Relaxed structures: IrRhSn4

In IrRhSn4, every Sn atom was replaced by Ge or Pb. Each began in the structure of IrRhSn4, and the atoms and the lattice relaxed within its symmetry.

IrRhSn4 (P4/mmm), relaxed in PBEsol (VASP):
{"group": "P4/mmm", "cell": {"a": 4.48, "c": 6.331}, "sites": [["Ir", "1d", 0.5, 0.5, 0.5], ["Rh", "1a", 0, 0, 0], ["Sn", "4i", 0, 0.5, 0.249]]}

IrRhSn4 (P4/mmm), relaxed in SCAN (VASP):
{"group": "P4/mmm", "cell": {"a": 4.458, "c": 6.29}, "sites": [["Ir", "1d", 0.5, 0.5, 0.5], ["Rh", "1a", 0, 0, 0], ["Sn", "4i", 0, 0.5, 0.2504]]}

IrRhSn4 (P4/mmm), relaxed in BLYP (SIESTA):
{"group": "P4/mmm", "cell": {"a": 4.648, "c": 6.587}, "sites": [["Ir", "1d", 0.5, 0.5, 0.5], ["Rh", "1a", 0, 0, 0], ["Sn", "4i", 0, 0.5, 0.25]]}

IrRhGe4 (P4/mmm), relaxed in PBEsol (VASP):
{"group": "P4/mmm", "cell": {"a": 4.154, "c": 5.916}, "sites": [["Ge", "4i", 0, 0.5, 0.2482], ["Ir", "1d", 0.5, 0.5, 0.5], ["Rh", "1a", 0, 0, 0]]}

IrRhGe4 (P4/mmm), relaxed in SCAN (VASP):
{"group": "P4/mmm", "cell": {"a": 4.128, "c": 5.885}, "sites": [["Ge", "4i", 0, 0.5, 0.2504], ["Ir", "1d", 0.5, 0.5, 0.5], ["Rh", "1a", 0, 0, 0]]}

IrRhGe4 (P4/mmm), relaxed in BLYP (SIESTA):
{"group": "P4/mmm", "cell": {"a": 4.321, "c": 6.112}, "sites": [["Ge", "4i", 0, 0.5, 0.2503], ["Ir", "1d", 0.5, 0.5, 0.5], ["Rh", "1a", 0, 0, 0]]}

IrRhPb4 (P4/mmm), relaxed in PBEsol (VASP):
{"group": "P4/mmm", "cell": {"a": 4.648, "c": 6.597}, "sites": [["Ir", "1d", 0.5, 0.5, 0.5], ["Pb", "4i", 0, 0.5, 0.2488], ["Rh", "1a", 0, 0, 0]]}

IrRhPb4 (P4/mmm), relaxed in SCAN (VASP):
{"group": "P4/mmm", "cell": {"a": 4.642, "c": 6.583}, "sites": [["Ir", "1d", 0.5, 0.5, 0.5], ["Pb", "4i", 0, 0.5, 0.2499], ["Rh", "1a", 0, 0, 0]]}

IrRhPb4 (P4/mmm), relaxed in BLYP (SIESTA):
{"group": "P4/mmm", "cell": {"a": 4.854, "c": 6.872}, "sites": [["Ir", "1d", 0.5, 0.5, 0.5], ["Pb", "4i", 0, 0.5, 0.2495], ["Rh", "1a", 0, 0, 0]]}

IrRhGe4 (P4/mmm), held on the lattice of IrRhSn4, relaxed in r2SCAN (VASP):
{"group": "P4/mmm", "cell": {"a": 4.502, "c": 6.352}, "sites": [["Ge", "4i", 0, 0.5, 0.2578], ["Ir", "1d", 0.5, 0.5, 0.5], ["Rh", "1a", 0, 0, 0]]}

IrRhGe4 (P4/mmm), held on the lattice of IrRhSn4, relaxed in PBEsol (VASP):
{"group": "P4/mmm", "cell": {"a": 4.481, "c": 6.33}, "sites": [["Ge", "4i", 0, 0.5, 0.2541], ["Ir", "1d", 0.5, 0.5, 0.5], ["Rh", "1a", 0, 0, 0]]}

IrRhGe4 (P4/mmm), held on the lattice of IrRhSn4, relaxed in SCAN (VASP):
{"group": "P4/mmm", "cell": {"a": 4.458, "c": 6.289}, "sites": [["Ge", "4i", 0, 0.5, 0.2585], ["Ir", "1d", 0.5, 0.5, 0.5], ["Rh", "1a", 0, 0, 0]]}

IrRhGe4 (P4/mmm), held on the lattice of IrRhSn4, relaxed in BLYP (SIESTA):
{"group": "P4/mmm", "cell": {"a": 4.648, "c": 6.587}, "sites": [["Ge", "4i", 0, 0.5, 0.2568], ["Ir", "1d", 0.5, 0.5, 0.5], ["Rh", "1a", 0, 0, 0]]}
